Relaxed structures: V(110) on LiTaO3(10−10) (lithium niobate structure)

The metal film is strained to fit the substrate, and the learned potential PET-MAD placed it. DFT then relaxed the substrate's upper half and the film's two nearest planes, with the rest of the film rigid.

The substrate's slab alone (12 Li, 36 O and 12 Ta atoms), relaxed in r2SCAN+rVV10:
60
Lattice="-1.7823 4.7951 0 -12.9007 -4.7951 0 0 0 27.714" pbc="T T F"
O -6.363 -1.895 5.5
O -14.288 -0.325 5.5
Li -4.537 -1.643 6.149
Li -12.741 0.679 6.149
O -10.917 -2.257 6.429
O -5.072 1.772 6.428
O -9.426 0.166 6.499
O -2.361 0.91 6.499
Ta -0.813 -0.091 6.781
Ta -8.908 1.935 6.781
Ta -10.369 -1.19 7.727
Ta -3.961 1.321 7.727
O -8.408 -1.944 7.792
O -2.968 3.173 7.793
O -12.737 -3.861 8.012
O -4.291 -0.567 7.999
O -11.852 0.025 8
O -7.499 1.798 8.011
Li -7.583 -0.162 8.21
Li -1.18 2.362 8.211
O -10.741 -2.365 9.244
O -5.011 1.967 9.244
O -9.138 0.026 9.415
O -2.234 1.204 9.415
Ta -11.43 -4.249 9.463
Li -8.635 -3.21 9.463
Ta -4.98 -1.851 9.463
Li -2.185 -0.812 9.463
O -13.529 -1.327 9.662
O -6.443 -0.639 9.662
Li -5.168 0.762 10.648
Li -11.63 -1.565 10.71
O -12.724 -3.623 10.765
O -3.98 -0.791 10.816
O -11.783 0.399 10.831
O -7.309 1.615 10.751
Ta -8.068 -0.254 10.886
Ta -1.629 2.133 10.886
O -8.477 -2.136 11.052
O -3.089 3.369 11.084
O -13.592 -1.424 12.324
O -6.535 -0.674 12.314
Li -0.17 -0.028 12.261
O -9.206 0.383 12.338
O -2.059 0.895 12.332
O -5.134 1.888 12.4
Ta -9.131 -3.328 12.519
Ta -4.49 3.787 12.546
O -10.907 -2.436 12.564
Li -8.275 2.197 13.094
Ta -5.68 0.473 13.454
Ta -12.231 -1.57 13.561
O -8.341 -2.242 13.744
O -3.221 3.375 13.748
O -4.097 -0.491 13.883
O -11.574 0.158 13.891
Li -8.486 -0.392 14.094
Li -1.942 2.047 14.169
O -7.086 0.966 14.487
O -13.011 -2.558 14.822

The substrate's slab alone (12 Li, 36 O and 12 Ta atoms), relaxed in r2SCAN+rVV10:
60
Lattice="-1.7823 4.7951 0 -12.9007 -4.7951 0 0 0 27.714" pbc="T T F"
O -6.363 -1.895 5.5
O -14.288 -0.325 5.5
Li -4.537 -1.643 6.149
Li -12.741 0.679 6.149
O -10.917 -2.257 6.429
O -5.072 1.772 6.428
O -9.426 0.166 6.499
O -2.361 0.91 6.499
Ta -0.813 -0.091 6.781
Ta -8.908 1.935 6.781
Ta -10.369 -1.19 7.727
Ta -3.961 1.321 7.727
O -8.408 -1.944 7.792
O -2.968 3.173 7.793
O -12.737 -3.861 8.012
O -4.291 -0.567 7.999
O -11.852 0.025 8
O -7.499 1.798 8.011
Li -7.583 -0.162 8.21
Li -1.18 2.362 8.211
O -10.741 -2.365 9.244
O -5.011 1.967 9.244
O -9.138 0.026 9.415
O -2.234 1.204 9.415
Ta -11.43 -4.249 9.463
Li -8.635 -3.21 9.463
Ta -4.98 -1.851 9.463
Li -2.185 -0.812 9.463
O -13.529 -1.327 9.662
O -6.443 -0.639 9.662
Li -11.674 -1.57 10.706
Li -5.192 0.761 10.702
O -12.727 -3.632 10.765
O -3.986 -0.806 10.825
O -11.777 0.404 10.825
O -7.34 1.631 10.765
Ta -8.08 -0.275 10.891
Ta -1.63 2.123 10.891
O -8.395 -2.165 11.079
O -3.101 3.35 11.079
O -13.569 -1.419 12.306
O -6.535 -0.599 12.304
Li -0.165 -0.029 12.294
O -9.207 0.374 12.329
O -2.063 0.898 12.33
Li -8.379 2.31 12.291
O -5.217 1.925 12.55
Ta -9.159 -3.37 12.56
O -10.934 -2.487 12.559
Ta -4.467 3.762 12.56
Ta -12.238 -1.608 13.565
Ta -5.648 0.413 13.561
O -8.404 -2.233 13.729
O -3.15 3.402 13.729
O -4.016 -0.463 13.916
O -11.563 0.116 13.915
Li -8.424 -0.396 14.187
Li -1.97 1.998 14.19
O -13.037 -2.606 14.806
O -6.907 0.662 14.798

The strained film alone (44 V atoms), relaxed in r2SCAN+rVV10:
44
Lattice="-1.7823 4.7951 0 -12.9007 -4.7951 0 0 0 27.714" pbc="T T F"
V -8.827 -3.036 17.406
V -12.993 -2.6 17.406
V -6.643 -1.728 17.406
V -10.81 -1.292 17.406
V -4.46 -0.42 17.406
V -8.626 0.016 17.406
V -12.793 0.452 17.406
V -2.276 0.887 17.406
V -6.443 1.323 17.406
V -4.259 2.631 17.406
V -2.075 3.939 17.406
V -13.094 -4.125 19.354
V -10.91 -2.818 19.354
V -8.726 -1.51 19.354
V -12.893 -1.074 19.354
V -2.376 -0.638 19.354
V -6.543 -0.202 19.354
V -10.709 0.234 19.354
V -4.359 1.106 19.354
V -8.526 1.542 19.354
V -2.176 2.413 19.354
V -6.342 2.849 19.354
V -8.825 -3.035 21.406
V -12.991 -2.599 21.406
V -6.641 -1.727 21.406
V -10.807 -1.291 21.406
V -4.457 -0.419 21.406
V -8.624 0.017 21.406
V -12.79 0.453 21.406
V -2.274 0.889 21.406
V -6.44 1.325 21.406
V -4.257 2.632 21.406
V -2.073 3.94 21.406
V -13.091 -4.124 23.511
V -10.908 -2.817 23.511
V -8.724 -1.509 23.511
V -12.891 -1.073 23.511
V -2.374 -0.637 23.511
V -6.541 -0.201 23.511
V -10.707 0.235 23.511
V -4.357 1.107 23.511
V -8.524 1.543 23.511
V -2.174 2.415 23.511
V -6.34 2.85 23.511
